Relaxed surfaces of SbAsBi2 (Fd-3m)

Miller indices refer to the conventional cell with roughly a = 12.3 Å. A slab's termination, or an adsorbate's site, needn't be the most stable one. Unless it was free, the lattice is the bulk crystal's, which may come from another functional.

A (100) slab (8 As, 16 Bi and 8 Sb atoms), relaxed in r2SCAN+rVV10 with the first 8 atoms held:
32
Lattice="8.6878 0 0 0 8.6878 0 0 0 26.7464" pbc="T T F"
Bi 4.438 4.344 13.306
Bi 8.593 4.344 13.306
Bi 4.438 0 13.44
Bi 8.593 0 13.44
Sb 2.172 2.172 13.373
As 6.516 2.172 13.373
Sb 2.172 6.516 13.373
As 6.516 6.516 13.373
Sb 6.516 6.352 7.27
As 2.172 6.23 7.359
Bi 0.085 4.378 7.457
Bi 4.259 4.378 7.457
Bi 2.172 6.578 10.136
As 0.007 4.187 10.232
As 4.337 4.187 10.232
Bi 6.516 6.581 10.221
Bi 2.172 2.387 10.347
Sb 4.352 8.574 10.392
Sb 8.679 8.574 10.392
Bi 6.516 2.372 10.51
Bi 6.516 6.716 16.237
Sb 4.352 4.23 16.354
Sb 8.679 4.23 16.354
Bi 2.172 6.731 16.4
Bi 6.516 2.237 16.525
As 0.007 8.531 16.515
As 4.337 8.531 16.515
Bi 2.172 2.234 16.611
Bi 0.085 0.034 19.29
Bi 4.259 0.034 19.29
As 2.172 1.886 19.388
Sb 6.516 2.008 19.477

A (100) slab (8 As, 16 Bi and 8 Sb atoms), relaxed in r2SCAN+rVV10 with the first 16 atoms held:
32
Lattice="8.6878 0 0 0 8.6878 0 0 0 23.8085" pbc="T T F"
Bi 2.172 2.266 10.302
Bi 2.172 6.421 10.302
Sb 0 0 10.368
Sb 4.344 0 10.368
Bi 6.516 2.266 10.435
As 0 4.344 10.368
As 4.344 4.344 10.368
Bi 6.516 6.421 10.435
Sb 2.172 2.172 13.44
As 6.516 2.172 13.44
Bi 4.438 4.344 13.373
Bi 8.593 4.344 13.373
Sb 2.172 6.516 13.44
As 6.516 6.516 13.44
Bi 4.438 0 13.507
Bi 8.593 0 13.507
Bi 0.083 0 7.417
Bi 4.261 0 7.417
Sb 6.516 2.18 7.364
Sb 6.516 6.508 7.364
As 2.172 2.201 7.453
As 2.172 6.487 7.453
Bi 0.105 4.344 7.561
Bi 4.238 4.344 7.561
Bi 6.516 2.067 16.247
Bi 6.516 6.621 16.247
As 4.373 0 16.356
As 8.659 0 16.356
Bi 2.172 2.089 16.392
Sb 4.352 4.344 16.445
Sb 8.68 4.344 16.445
Bi 2.172 6.599 16.392

A (311) slab (12 As, 24 Bi and 12 Sb atoms), relaxed in r2SCAN+rVV10 with the first 16 atoms held:
48
Lattice="8.6878 0 0 -4.3439 14.4071 0 0 0 24.7481" pbc="T T F"
As 0 3.929 10.934
As 4.344 3.929 10.934
Sb -2.172 11.133 10.934
As 2.172 11.133 10.934
Bi 2.172 5.837 11.76
Bi 6.516 5.78 11.881
Bi 0.095 13.069 11.921
Bi 4.249 13.069 11.921
Sb 2.172 0.655 12.787
As 6.516 0.655 12.787
Sb 0 7.858 12.787
Sb 4.344 7.858 12.787
Bi -0.095 2.648 13.652
Bi 4.438 2.648 13.652
Bi 2.172 9.937 13.693
Bi -2.172 9.88 13.814
Sb 6.516 3.072 7.158
As 2.172 3.127 7.314
As 0.047 10.217 7.276
As 4.297 10.217 7.276
Bi -2.172 11.806 7.994
Bi 0.082 4.743 8.211
Bi 4.262 4.743 8.211
Bi 2.172 11.846 8.156
Sb 6.516 7.116 9.19
Sb -0.003 14.311 9.193
Sb 4.347 14.311 9.193
As 2.172 7.143 9.259
Bi 0.095 8.968 9.723
Bi 4.249 8.968 9.723
Bi 2.172 1.843 9.761
Bi 6.516 1.802 9.804
Sb 2.172 4.811 14.888
As 6.516 4.878 14.927
As -0.009 12.075 14.879
As 4.353 12.075 14.879
Bi 2.172 13.849 15.335
Bi -0.082 6.662 15.508
Bi 4.426 6.662 15.508
Bi -2.172 13.774 15.471
As -2.172 9.078 16.635
Sb -0.048 1.705 16.68
Sb 4.392 1.705 16.68
Sb 2.172 8.982 16.665
Bi -0.099 10.789 17.33
Bi 4.442 10.789 17.33
Bi 6.516 3.624 17.39
Bi 2.172 3.479 17.482

A (210) slab (16 As, 32 Bi and 16 Sb atoms), relaxed in r2SCAN+rVV10 with the first 24 atoms held:
64
Lattice="12.2864 0 0 -6.1432 13.7366 0 0 0 25.5689" pbc="T T F"
As 0 1.374 11.441
Sb 6.143 1.374 11.441
Bi 3.005 1.463 11.411
As -3.072 8.242 11.441
Bi -0.067 8.212 11.351
Sb 3.072 8.242 11.441
Bi 9.282 1.284 11.471
Bi 6.21 8.272 11.53
Bi 0.067 4.091 12.725
As 3.072 4.121 12.814
Sb 9.215 4.121 12.814
Bi -3.138 10.9 12.844
Sb 0 10.989 12.814
As 6.143 10.989 12.814
Bi 3.138 11.079 12.784
Bi 6.076 4.151 12.904
Bi 6.076 13.707 14.098
Sb 3.072 0 14.188
As 9.215 0 14.188
Bi 3.138 6.779 14.218
Sb 0 6.868 14.188
As 6.143 6.868 14.188
Bi 9.148 6.958 14.158
Bi 6.21 0.03 14.278
Sb 3.103 6.778 7.092
As -2.983 6.868 7.386
Bi 6.009 6.978 7.364
Bi -0.263 6.952 7.539
Bi 2.835 9.321 8.635
Sb 9.263 2.507 8.721
As 0.087 9.443 8.716
Sb 6.235 9.609 8.673
Bi 5.857 2.716 8.829
Bi -3.15 9.286 8.818
As 3.102 2.623 8.853
Bi -0.095 2.708 8.977
Bi 2.9 5.293 9.683
Bi 9.173 5.338 9.716
As 0.104 5.394 9.856
Sb 6.223 5.48 9.894
Sb -3.046 12.332 10.184
Bi -0.104 12.306 10.177
As 3.153 12.352 10.295
Bi 5.909 12.342 10.383
Bi 2.97 2.886 15.305
Bi 8.943 2.679 15.388
Sb 0.031 2.772 15.417
As 6.189 2.789 15.372
Sb 3.163 9.636 15.716
As -2.93 9.709 15.81
Bi 6.111 9.79 15.86
Bi -0.13 9.778 15.979
Bi 2.82 12.473 16.66
Bi 5.945 5.8 16.817
Bi -3.153 12.323 16.799
As 0.075 12.49 16.788
As 3.2 5.574 16.877
Sb 6.193 12.583 16.885
Sb 9.28 5.571 16.97
Bi -0.092 5.766 16.969
Bi 2.806 8.008 18.172
Bi -3.182 8.254 18.181
As 0.089 8.231 18.315
Sb 6.193 8.325 18.435

A (111) slab (16 As, 32 Bi and 16 Sb atoms), relaxed in r2SCAN+rVV10 with the first 24 atoms held:
64
Lattice="8.6878 0 0 0 15.0477 0 0 0 28.6471" pbc="T T F"
Sb 0 2.508 12.434
Sb 4.344 2.508 12.434
As 2.172 6.27 12.434
Sb 6.516 6.27 12.434
Sb 0 10.032 12.434
Sb 4.344 10.032 12.434
Sb 2.172 13.794 12.434
As 6.516 13.794 12.434
Bi 2.172 3.871 14.246
Bi 0.095 7.469 14.246
Bi 4.249 7.469 14.246
Bi 6.516 11.395 14.246
Bi 4.438 14.993 14.246
Bi 8.593 14.993 14.246
Bi 6.516 3.762 14.324
Bi 2.172 11.286 14.324
Sb 2.172 1.254 15.981
As 6.516 1.254 15.981
As 0 5.016 15.981
As 4.344 5.016 15.981
As 2.172 8.778 15.981
Sb 6.516 8.778 15.981
As 0 12.54 15.981
As 4.344 12.54 15.981
Bi 2.172 6.33 7.434
Sb 2.172 11.267 8.579
Sb 6.516 3.75 8.682
As 4.348 14.98 8.743
As 8.683 14.98 8.743
As 2.172 3.92 8.834
As 6.516 11.341 8.776
As 0.08 7.478 8.881
As 4.264 7.478 8.881
Bi 2.172 0.954 10.187
Bi 6.516 1.122 10.183
Bi 4.387 12.572 10.156
Bi 8.645 12.572 10.156
Bi 0.02 5.025 10.324
Bi 4.324 5.025 10.324
Bi 2.172 8.781 10.31
Bi 6.516 9.094 10.351
Bi 0.113 10.101 17.449
Bi 4.231 10.101 17.449
Bi 4.448 2.561 17.478
Bi 8.584 2.561 17.478
Bi 6.516 6.158 17.489
Bi 2.172 13.673 17.465
Bi 2.172 6.062 17.578
Bi 6.516 14.014 17.741
Sb 0.075 0.04 19.706
Sb 4.269 0.04 19.706
Sb 2.172 3.712 19.714
Sb 4.355 7.551 19.729
Sb 8.676 7.551 19.729
Sb 6.516 11.236 19.691
As 6.516 3.755 19.815
As 2.172 11.3 19.776
Bi 6.516 1.296 21.215
Bi 4.392 4.962 21.244
Bi 8.639 4.962 21.244
Bi 0.069 12.523 21.207
Bi 4.275 12.523 21.207
Bi 6.516 8.784 21.35
Bi 2.172 8.905 21.264
